Relaxed structures from a DFT study of Cr on Ti's site at the coherent twin boundary through the cations on (111) in TiN (Fm-3m)

They can include metastable forms and reference structures, such as a clean host or a free molecule. Learned potentials proposed many of the starting structures, and made any amorphous part.

A guest at one site (CrN126Ti125, net moment 2.2 μB), relaxed in r2SCAN:
252
Lattice="8.9782 0 0 -4.4891 7.7754 0 0 0 34.3876" pbc="T T T"
Ti 0 3.474 1.149
Ti -1.481 6.039 1.149
Ti 1.481 6.039 1.149
Ti 1.495 0.863 1.15
Ti 4.489 0.869 1.156
Ti 7.483 0.863 1.15
Ti 2.997 3.453 1.156
Ti 5.981 3.453 1.156
Ti 4.489 6.049 1.15
N 0 1.702 2.389
N 2.992 1.727 2.37
N 5.987 1.727 2.37
N -1.495 4.32 2.368
N 1.495 4.32 2.368
N 4.489 4.321 2.37
N -3.015 6.924 2.389
N 0 6.91 2.368
N 3.015 6.924 2.389
Cr 0 0 3.599
Ti -1.499 2.599 3.58
Ti 1.499 2.599 3.58
Ti 4.489 2.592 3.584
Ti -2.988 5.178 3.58
Ti 0 5.184 3.587
Ti 2.988 5.178 3.58
Ti -1.489 7.774 3.58
Ti 1.489 7.774 3.58
N 1.477 0.853 4.806
N 4.489 0.866 4.821
N 7.501 0.853 4.806
N 0 3.454 4.82
N 2.995 3.455 4.821
N 5.983 3.455 4.821
N -1.498 6.049 4.82
N 1.498 6.049 4.82
N 4.489 6.07 4.806
Ti 0 1.729 6.045
Ti 3.006 1.736 6.043
Ti 5.972 1.736 6.043
Ti -1.495 4.321 6.036
Ti 1.495 4.321 6.036
Ti 4.489 4.304 6.043
Ti -2.992 6.911 6.045
Ti 0 6.91 6.036
Ti 2.992 6.911 6.045
N 0 0 7.228
N 2.991 0.002 7.223
N 5.987 0.002 7.223
N 1.497 2.59 7.223
N 4.489 2.592 7.234
N 7.481 2.59 7.223
N 0 5.184 7.227
N 2.995 5.184 7.223
N 5.983 5.184 7.223
Ti 1.495 0.863 8.519
Ti 4.489 0.862 8.52
Ti 7.483 0.863 8.519
Ti 0 3.456 8.52
Ti 2.991 3.457 8.52
Ti 5.987 3.457 8.52
Ti -1.496 6.047 8.52
Ti 1.496 6.047 8.52
Ti 4.489 6.049 8.519
N 0 0 9.816
N 2.992 0 9.814
N 5.986 0 9.814
N -1.496 2.591 9.814
N 1.496 2.591 9.814
N 4.489 2.592 9.818
N -2.993 5.184 9.814
N 0 5.184 9.815
N 2.993 5.184 9.814
Ti 0 1.729 11.006
Ti 2.993 1.728 11.006
Ti 5.985 1.728 11.006
Ti -1.496 4.32 11.006
Ti 1.496 4.32 11.006
Ti 4.489 4.319 11.006
Ti -2.992 6.911 11.006
Ti 0 6.911 11.006
Ti 2.992 6.911 11.006
N 1.497 0.864 12.225
N 4.489 0.864 12.225
N 7.482 0.864 12.225
N 0 3.456 12.225
N 2.993 3.456 12.225
N 5.986 3.456 12.225
N -1.496 6.048 12.225
N 1.496 6.048 12.225
N 4.489 6.047 12.225
Ti 0 0 13.463
Ti 2.993 0 13.463
Ti 5.986 0 13.463
Ti -1.496 2.592 13.463
Ti 1.496 2.592 13.463
Ti 4.489 2.592 13.463
Ti -2.993 5.184 13.463
Ti 0 5.184 13.463
Ti 2.993 5.184 13.463
N 0 1.728 14.678
N 2.993 1.728 14.678
N 5.985 1.728 14.678
N -1.496 4.32 14.678
N 1.496 4.32 14.678
N 4.489 4.32 14.678
N -2.993 6.911 14.678
N 0 6.911 14.678
N 2.993 6.911 14.678
Ti 1.496 0.864 15.895
Ti 4.489 0.864 15.895
Ti 7.482 0.864 15.895
Ti 0 3.456 15.895
Ti 2.993 3.456 15.895
Ti 5.985 3.456 15.895
Ti -1.496 6.047 15.895
Ti 1.496 6.047 15.895
Ti 4.489 6.048 15.895
N 0 0 17.12
N 2.993 0 17.12
N 5.986 0 17.12
N -1.497 2.592 17.12
N 1.497 2.592 17.12
N 4.489 2.592 17.12
N -2.993 5.184 17.12
N 0 5.184 17.12
N 2.993 5.184 17.12
Ti 0 1.728 18.345
Ti 2.993 1.728 18.345
Ti 5.986 1.728 18.345
Ti -1.496 4.32 18.345
Ti 1.496 4.32 18.345
Ti 4.489 4.32 18.345
Ti -2.993 6.911 18.345
Ti 0 6.911 18.345
Ti 2.993 6.911 18.345
N 1.496 0.864 19.562
N 4.489 0.864 19.562
N 7.482 0.864 19.562
N 0 3.456 19.562
N 2.993 3.456 19.562
N 5.986 3.456 19.562
N -1.496 6.048 19.562
N 1.496 6.048 19.562
N 4.489 6.048 19.562
Ti 0 0 20.777
Ti 2.993 0 20.777
Ti 5.985 0 20.777
Ti -1.496 2.592 20.777
Ti 1.496 2.592 20.777
Ti 4.489 2.592 20.777
Ti -2.993 5.183 20.777
Ti 0 5.184 20.777
Ti 2.993 5.183 20.777
N 0 1.728 22.015
N 2.993 1.728 22.015
N 5.986 1.728 22.015
N -1.496 4.32 22.015
N 1.496 4.32 22.015
N 4.489 4.32 22.015
N -2.993 6.911 22.015
N 0 6.912 22.015
N 2.993 6.911 22.015
Ti 1.496 0.864 23.236
Ti 4.489 0.864 23.236
Ti 7.482 0.864 23.236
Ti 0 3.456 23.236
Ti 2.993 3.456 23.236
Ti 5.986 3.456 23.236
Ti -1.496 6.047 23.236
Ti 1.496 6.047 23.236
Ti 4.489 6.048 23.236
N 0 0 24.424
N 2.993 0 24.424
N 5.985 0 24.424
N -1.496 2.592 24.424
N 1.496 2.592 24.424
N 4.489 2.592 24.425
N -2.993 5.183 24.424
N 0 5.184 24.425
N 2.993 5.183 24.424
Ti 0 1.727 25.718
Ti 2.993 1.728 25.719
Ti 5.986 1.728 25.719
Ti -1.497 4.32 25.719
Ti 1.497 4.32 25.719
Ti 4.489 4.32 25.719
Ti -2.993 6.912 25.718
Ti 0 6.912 25.719
Ti 2.993 6.912 25.718
N 0 0 27.013
N 2.992 0 27.014
N 5.986 0 27.014
N -1.496 2.591 27.014
N 1.496 2.591 27.014
N 4.489 2.592 27.015
N -2.993 5.184 27.014
N 0 5.184 27.014
N 2.993 5.184 27.014
Ti 1.497 0.864 28.204
Ti 4.489 0.862 28.204
Ti 7.481 0.864 28.204
Ti 0 3.457 28.204
Ti 2.991 3.456 28.204
Ti 5.987 3.456 28.204
Ti -1.495 6.047 28.204
Ti 1.495 6.047 28.204
Ti 4.489 6.047 28.204
N 0 1.728 29.423
N 2.993 1.728 29.424
N 5.985 1.728 29.424
N -1.498 4.319 29.423
N 1.498 4.319 29.423
N 4.489 4.319 29.424
N -2.993 6.912 29.423
N 0 6.913 29.423
N 2.993 6.912 29.423
Ti 0 0 30.666
Ti -1.495 2.592 30.661
Ti 1.495 2.592 30.661
Ti 4.489 2.592 30.663
Ti -2.991 5.185 30.661
Ti 0 5.184 30.657
Ti 2.991 5.185 30.661
Ti -1.497 7.774 30.661
Ti 1.497 7.774 30.661
N 1.498 0.865 31.876
N 4.489 0.863 31.876
N 7.48 0.865 31.876
N 0 3.455 31.879
N 2.992 3.456 31.876
N 5.986 3.456 31.876
N -1.497 6.048 31.879
N 1.497 6.048 31.879
N 4.489 6.046 31.876
Ti 0 1.724 33.094
Ti 2.99 1.726 33.094
Ti 5.988 1.726 33.094
Ti -1.5 4.318 33.094
Ti 1.5 4.318 33.094
Ti 4.489 4.322 33.094
Ti -2.996 6.914 33.094
Ti 0 6.915 33.094
Ti 2.996 6.914 33.094
N 0 0 34.317
N -1.494 2.592 34.322
N 1.494 2.592 34.322
N 4.489 2.592 34.314
N -2.991 5.186 34.322
N 0 5.184 34.31
N 2.991 5.186 34.322
N -1.497 7.773 34.322
N 1.497 7.773 34.322

A guest at one site (CrN126Ti125, net moment 1.1 μB), relaxed in r2SCAN:
252
Lattice="8.9782 0 0 -4.4891 7.7754 0 0 0 34.3876" pbc="T T T"
Ti 1.496 6.048 1.144
Ti 1.496 0.864 1.151
Ti 4.489 0.865 1.154
Ti 7.482 0.865 1.154
Ti -0.001 3.455 1.154
Ti 2.993 3.455 1.154
Ti 5.985 3.456 1.151
Ti -1.497 6.047 1.154
Ti 4.49 6.047 1.154
N 0 1.728 2.37
N 2.993 1.728 2.37
N 5.985 1.727 2.37
N -1.495 4.32 2.37
N 1.496 4.319 2.37
N 4.488 4.32 2.37
N -2.993 6.911 2.37
N 0 6.912 2.37
N 2.993 6.912 2.37
Ti 0.004 0.002 3.587
Ti 2.989 0.002 3.587
Ti 1.496 2.587 3.587
Ti 4.491 2.593 3.587
Ti 7.48 2.593 3.587
Ti 0.002 5.185 3.59
Ti 2.991 5.185 3.59
Ti 5.985 5.181 3.587
Ti 1.496 7.773 3.59
N 1.496 0.864 4.822
N 4.488 0.864 4.824
N 7.483 0.864 4.824
N 0.001 3.455 4.824
N 2.992 3.455 4.824
N 5.985 3.456 4.825
N -1.497 6.049 4.824
N 1.496 6.048 4.822
N 4.49 6.049 4.824
Ti 0.004 1.725 6.04
Ti 2.989 1.725 6.04
Ti 5.985 1.73 6.04
Ti -1.498 4.319 6.04
Ti 1.496 4.335 6.03
Ti 4.491 4.319 6.04
Ti -2.993 6.916 6.04
Ti 0.014 6.904 6.03
Ti 2.979 6.904 6.03
N 0.021 0.012 7.244
N 2.972 0.012 7.244
N 5.985 0.003 7.232
N -1.49 2.588 7.234
N 1.496 2.567 7.244
N 4.483 2.588 7.234
N -2.993 5.191 7.234
N -0.002 5.182 7.232
N 2.995 5.182 7.232
Cr 1.496 0.864 8.524
Ti 4.481 0.858 8.524
Ti 7.49 0.858 8.524
Ti 0.009 3.452 8.524
Ti 2.984 3.452 8.524
Ti 5.985 3.456 8.524
Ti 1.496 6.048 8.524
Ti -1.495 6.057 8.524
Ti 4.488 6.057 8.524
N 0.021 0.012 9.804
N 2.972 0.012 9.804
N 5.985 0.003 9.817
N -1.49 2.588 9.814
N 1.496 2.567 9.804
N 4.483 2.588 9.814
N -2.993 5.191 9.814
N -0.002 5.182 9.817
N 2.995 5.182 9.817
Ti 0.004 1.725 11.008
Ti 2.989 1.725 11.008
Ti 5.985 1.73 11.008
Ti -1.498 4.319 11.008
Ti 1.496 4.335 11.019
Ti 4.491 4.319 11.008
Ti -2.993 6.916 11.008
Ti 0.014 6.904 11.019
Ti 2.979 6.904 11.019
N 1.496 0.864 12.227
N 4.488 0.864 12.225
N 7.483 0.864 12.225
N 0.001 3.455 12.225
N 2.992 3.455 12.225
N 5.985 3.456 12.224
N -1.497 6.049 12.225
N 1.496 6.048 12.227
N 4.49 6.049 12.225
Ti 0.004 0.002 13.462
Ti 2.989 0.002 13.462
Ti 1.496 2.587 13.462
Ti 4.491 2.593 13.461
Ti 7.48 2.593 13.461
Ti 0.002 5.185 13.459
Ti 2.991 5.185 13.459
Ti 5.985 5.181 13.461
Ti 1.496 7.773 13.459
N 0 1.728 14.678
N 2.993 1.728 14.678
N 5.985 1.727 14.679
N -1.495 4.32 14.679
N 1.496 4.319 14.679
N 4.488 4.32 14.679
N -2.993 6.911 14.678
N 0 6.912 14.679
N 2.993 6.912 14.679
Ti 1.496 0.864 15.897
Ti 4.489 0.865 15.895
Ti 7.482 0.865 15.895
Ti -0.001 3.455 15.895
Ti 2.993 3.455 15.895
Ti 5.985 3.456 15.897
Ti -1.497 6.047 15.895
Ti 1.496 6.048 15.904
Ti 4.49 6.047 15.895
N -0.001 0 17.12
N 2.993 0 17.12
N 5.985 0.001 17.12
N -1.497 2.592 17.119
N 1.496 2.592 17.12
N 4.489 2.592 17.119
N -2.993 5.183 17.119
N -0.001 5.183 17.12
N 2.993 5.183 17.12
Ti 0 1.728 18.344
Ti 2.993 1.728 18.344
Ti 5.985 1.726 18.343
Ti -1.495 4.321 18.343
Ti 1.496 4.32 18.345
Ti 4.488 4.321 18.343
Ti -2.993 6.911 18.344
Ti 0 6.911 18.345
Ti 2.993 6.911 18.345
N 1.496 0.864 19.561
N 4.489 0.864 19.562
N 7.482 0.864 19.562
N 0 3.455 19.562
N 2.993 3.455 19.562
N 5.985 3.456 19.56
N -1.497 6.048 19.562
N 1.496 6.048 19.561
N 4.489 6.048 19.562
Ti 0 0 20.777
Ti 2.993 0 20.777
Ti 5.985 0 20.777
Ti -1.497 2.592 20.777
Ti 1.496 2.592 20.777
Ti 4.489 2.592 20.777
Ti -2.993 5.183 20.777
Ti 0 5.183 20.777
Ti 2.993 5.183 20.777
N 0 1.728 22.014
N 2.993 1.728 22.014
N 5.985 1.728 22.014
N -1.496 4.32 22.014
N 1.496 4.32 22.014
N 4.489 4.32 22.014
N -2.993 6.911 22.014
N 0 6.912 22.014
N 2.993 6.912 22.014
Ti 1.496 0.864 23.234
Ti 4.489 0.864 23.234
Ti 7.482 0.864 23.234
Ti 0 3.455 23.234
Ti 2.993 3.455 23.234
Ti 5.985 3.456 23.233
Ti -1.497 6.048 23.234
Ti 1.496 6.048 23.234
Ti 4.489 6.048 23.234
N 0 0 24.424
N 2.993 0 24.424
N 5.985 0 24.424
N -1.496 2.592 24.424
N 1.496 2.592 24.424
N 4.489 2.592 24.424
N -2.993 5.183 24.424
N 0 5.184 24.424
N 2.993 5.184 24.424
Ti 0 1.728 25.718
Ti 2.993 1.728 25.718
Ti 5.985 1.728 25.718
Ti -1.496 4.32 25.718
Ti 1.496 4.32 25.718
Ti 4.489 4.32 25.718
Ti -2.993 6.911 25.718
Ti 0 6.911 25.718
Ti 2.993 6.911 25.718
N 0 0 27.012
N 2.993 0 27.012
N 5.985 0 27.012
N -1.496 2.592 27.012
N 1.496 2.592 27.012
N 4.489 2.592 27.012
N -2.993 5.183 27.012
N 0 5.184 27.012
N 2.993 5.184 27.012
Ti 1.496 0.864 28.202
Ti 4.489 0.864 28.202
Ti 7.482 0.864 28.202
Ti 0 3.455 28.202
Ti 2.993 3.455 28.202
Ti 5.985 3.456 28.203
Ti -1.497 6.048 28.202
Ti 1.496 6.048 28.202
Ti 4.489 6.048 28.202
N 0 1.728 29.422
N 2.993 1.728 29.422
N 5.985 1.728 29.422
N -1.496 4.32 29.422
N 1.496 4.32 29.422
N 4.489 4.32 29.422
N -2.993 6.911 29.422
N 0 6.912 29.422
N 2.993 6.912 29.422
Ti 0 0 30.659
Ti 2.993 0 30.659
Ti 5.985 0 30.659
Ti -1.497 2.592 30.659
Ti 1.496 2.592 30.659
Ti 4.489 2.592 30.659
Ti -2.993 5.183 30.659
Ti 0 5.183 30.659
Ti 2.993 5.183 30.659
N 1.496 0.864 31.875
N 4.489 0.864 31.874
N 7.482 0.864 31.874
N 0 3.455 31.874
N 2.993 3.455 31.874
N 5.985 3.456 31.876
N -1.497 6.048 31.874
N 1.496 6.048 31.875
N 4.489 6.048 31.874
Ti 0 1.728 33.092
Ti 2.993 1.728 33.092
Ti 5.985 1.726 33.093
Ti -1.495 4.321 33.093
Ti 1.496 4.32 33.091
Ti 4.488 4.321 33.093
Ti -2.993 6.911 33.092
Ti 0 6.911 33.091
Ti 2.993 6.911 33.091
N -0.001 0 34.316
N 2.993 0 34.316
N 5.985 0.001 34.316
N -1.497 2.592 34.317
N 1.496 2.592 34.316
N 4.489 2.592 34.317
N -2.993 5.183 34.317
N -0.001 5.183 34.316
N 2.993 5.183 34.316

A guest at one site (CrN126Ti125, net moment 2.4 μB), relaxed in r2SCAN:
252
Lattice="8.9782 0 0 -4.4891 7.7754 0 0 0 34.3876" pbc="T T T"
Ti 1.5 0.866 1.154
Ti 4.486 0.866 1.154
Ti 7.482 0.866 1.161
Ti 0 3.456 1.154
Ti 2.993 3.452 1.154
Ti 5.986 3.456 1.154
Ti -1.496 6.047 1.154
Ti 1.495 6.047 1.161
Ti 4.49 6.047 1.161
N 0.002 1.727 2.374
N 2.993 1.728 2.372
N 5.984 1.727 2.374
N -1.496 4.32 2.372
N 1.498 4.319 2.374
N 4.487 4.319 2.374
N -2.993 6.913 2.374
N 0 6.913 2.374
N 2.993 6.911 2.364
Ti -1.496 2.594 3.589
Ti 1.494 2.593 3.58
Ti 4.492 2.593 3.58
Ti -2.991 5.183 3.589
Ti -0.002 5.183 3.589
Ti 2.993 5.203 3.574
Ti -1.496 7.773 3.58
Ti 1.513 7.766 3.574
Ti 4.472 7.766 3.574
N 1.507 0.87 4.826
N 4.478 0.87 4.826
N 7.482 0.864 4.824
N 2.993 3.443 4.826
N 0.001 3.455 4.824
N 5.984 3.455 4.824
N -1.496 6.049 4.824
N 1.496 6.047 4.824
N 4.489 6.047 4.824
Ti 0.007 1.73 6.047
Cr 2.993 1.728 6.01
Ti 5.979 1.73 6.047
Ti -1.496 4.32 6.046
Ti 1.498 4.313 6.047
Ti 4.487 4.313 6.047
Ti -2.988 6.917 6.047
Ti -0.005 6.917 6.047
Ti 2.993 6.911 6.042
N 0.001 0.001 7.231
N 2.993 0.029 7.212
N 5.984 0.001 7.231
N 1.521 2.577 7.212
N 4.464 2.577 7.212
N 7.482 2.589 7.23
N 0.002 5.185 7.23
N 2.993 5.182 7.231
N 5.983 5.185 7.23
Ti 1.5 0.866 8.521
Ti 4.486 0.866 8.521
Ti 7.482 0.862 8.521
Ti -0.007 3.46 8.533
Ti 2.993 3.452 8.521
Ti 5.992 3.46 8.533
Ti -1.496 6.04 8.533
Ti 1.498 6.048 8.521
Ti 4.487 6.048 8.521
N 0.001 0.001 9.819
N 5.985 0.001 9.819
N -1.496 2.594 9.818
N 1.493 2.594 9.811
N 4.493 2.594 9.811
N -2.991 5.182 9.818
N -0.002 5.182 9.818
N 2.993 5.183 9.819
N -1.496 7.771 9.811
Ti 0 1.728 11
Ti 2.993 1.728 10.999
Ti 5.986 1.728 11
Ti -1.496 4.32 11.019
Ti 1.496 4.319 11
Ti 4.49 4.319 11
Ti -2.992 6.911 11
Ti 0 6.911 11
Ti 2.993 6.911 11.013
N 1.496 0.864 12.224
N 4.489 0.864 12.224
N 7.482 0.865 12.225
N 0.001 3.455 12.226
N 2.993 3.456 12.224
N 5.984 3.455 12.226
N -1.496 6.049 12.226
N 1.496 6.047 12.225
N 4.49 6.047 12.225
Ti 0 0 13.465
Ti 5.985 0 13.465
Ti 1.495 2.593 13.464
Ti 4.491 2.593 13.464
Ti 7.482 2.589 13.465
Ti 0.003 5.185 13.465
Ti 2.993 5.183 13.465
Ti 5.983 5.185 13.465
Ti -1.496 7.774 13.464
N 0.001 1.728 14.679
N 2.993 1.728 14.676
N 5.985 1.728 14.679
N -1.496 4.32 14.677
N 1.497 4.319 14.679
N 4.489 4.319 14.679
N -2.992 6.912 14.679
N 0 6.912 14.679
N 2.993 6.911 14.677
Ti 1.497 0.864 15.894
Ti 4.489 0.864 15.894
Ti 7.482 0.864 15.894
Ti 0 3.456 15.896
Ti 2.993 3.455 15.894
Ti 5.986 3.456 15.896
Ti -1.496 6.047 15.896
Ti 1.496 6.047 15.894
Ti 4.489 6.047 15.894
N 0 0 17.12
N 2.993 0 17.12
N 5.986 0 17.12
N -1.496 2.592 17.12
N 1.497 2.592 17.12
N 4.489 2.592 17.12
N -2.993 5.184 17.12
N 0 5.184 17.12
N 2.993 5.184 17.12
Ti 0 1.728 18.345
Ti 2.993 1.728 18.345
Ti 5.985 1.728 18.345
Ti -1.496 4.32 18.346
Ti 1.496 4.32 18.345
Ti 4.489 4.32 18.345
Ti -2.993 6.911 18.345
Ti 0 6.911 18.345
Ti 2.993 6.911 18.347
N 1.496 0.864 19.562
N 4.489 0.864 19.562
N 7.482 0.864 19.562
N 0 3.456 19.562
N 2.993 3.456 19.562
N 5.986 3.456 19.562
N -1.496 6.047 19.562
N 1.496 6.047 19.562
N 4.489 6.047 19.562
Ti 0 0 20.776
Ti 2.993 0 20.776
Ti 5.985 0 20.776
Ti -1.496 2.591 20.776
Ti 1.497 2.592 20.776
Ti 4.489 2.592 20.776
Ti -2.993 5.184 20.776
Ti 0 5.184 20.776
Ti 2.993 5.184 20.776
N 0 1.728 22.015
N 2.993 1.728 22.015
N 5.985 1.728 22.015
N -1.496 4.32 22.015
N 1.496 4.32 22.015
N 4.489 4.32 22.015
N -2.993 6.911 22.015
N 0 6.911 22.015
N 2.993 6.911 22.015
Ti 1.496 0.864 23.235
Ti 4.489 0.864 23.235
Ti 7.482 0.864 23.235
Ti 0 3.456 23.235
Ti 2.993 3.456 23.235
Ti 5.985 3.456 23.235
Ti -1.496 6.048 23.235
Ti 1.496 6.048 23.235
Ti 4.489 6.048 23.235
N 0 0 24.424
N 2.993 0 24.424
N 5.986 0 24.424
N -1.496 2.592 24.424
N 1.496 2.592 24.424
N 4.489 2.592 24.424
N -2.993 5.184 24.424
N 0 5.184 24.424
N 2.993 5.184 24.424
Ti 0 1.728 25.719
Ti 2.993 1.728 25.719
Ti 5.985 1.728 25.719
Ti -1.496 4.32 25.719
Ti 1.496 4.319 25.719
Ti 4.489 4.319 25.719
Ti -2.993 6.912 25.719
Ti 0 6.912 25.719
Ti 2.993 6.911 25.719
N 0 0 27.013
N 2.993 0 27.014
N 5.986 0 27.013
N -1.496 2.592 27.013
N 1.496 2.592 27.014
N 4.489 2.592 27.014
N -2.993 5.184 27.013
N 0 5.184 27.013
N 2.993 5.184 27.013
Ti 1.496 0.863 28.201
Ti 4.49 0.863 28.201
Ti 7.482 0.864 28.203
Ti 0 3.455 28.201
Ti 2.993 3.457 28.201
Ti 5.985 3.455 28.201
Ti -1.496 6.048 28.201
Ti 1.496 6.047 28.203
Ti 4.489 6.047 28.203
N 0.001 1.728 29.422
N 2.993 1.728 29.422
N 5.985 1.728 29.422
N -1.496 4.32 29.423
N 1.496 4.319 29.422
N 4.489 4.319 29.422
N -2.992 6.912 29.422
N -0.001 6.912 29.422
N 2.993 6.911 29.423
Ti -0.001 0 30.661
Ti 2.993 -0.001 30.662
Ti 5.986 0 30.661
Ti 1.496 2.592 30.662
Ti 4.49 2.592 30.662
Ti 7.482 2.589 30.663
Ti 0.002 5.185 30.663
Ti 2.993 5.184 30.661
Ti 5.983 5.185 30.663
N 1.496 0.864 31.875
N 4.489 0.864 31.875
N 7.482 0.865 31.876
N -0.001 3.456 31.875
N 2.993 3.456 31.875
N 5.986 3.456 31.875
N -1.496 6.047 31.875
N 1.496 6.047 31.876
N 4.49 6.047 31.876
Ti 0.001 1.729 33.091
Ti 2.993 1.728 33.095
Ti 5.984 1.729 33.091
Ti -1.496 4.32 33.091
Ti 1.496 4.318 33.091
Ti 4.49 4.318 33.091
Ti -2.991 6.912 33.091
Ti -0.002 6.912 33.091
Ti 2.993 6.911 33.084
N 5.986 0 34.317
N 8.978 0 34.317
N -1.496 2.59 34.316
N 1.496 2.592 34.317
N 4.49 2.592 34.317
N -2.994 5.184 34.316
N 0.001 5.184 34.316
N 2.993 5.184 34.317
N -1.496 7.774 34.317
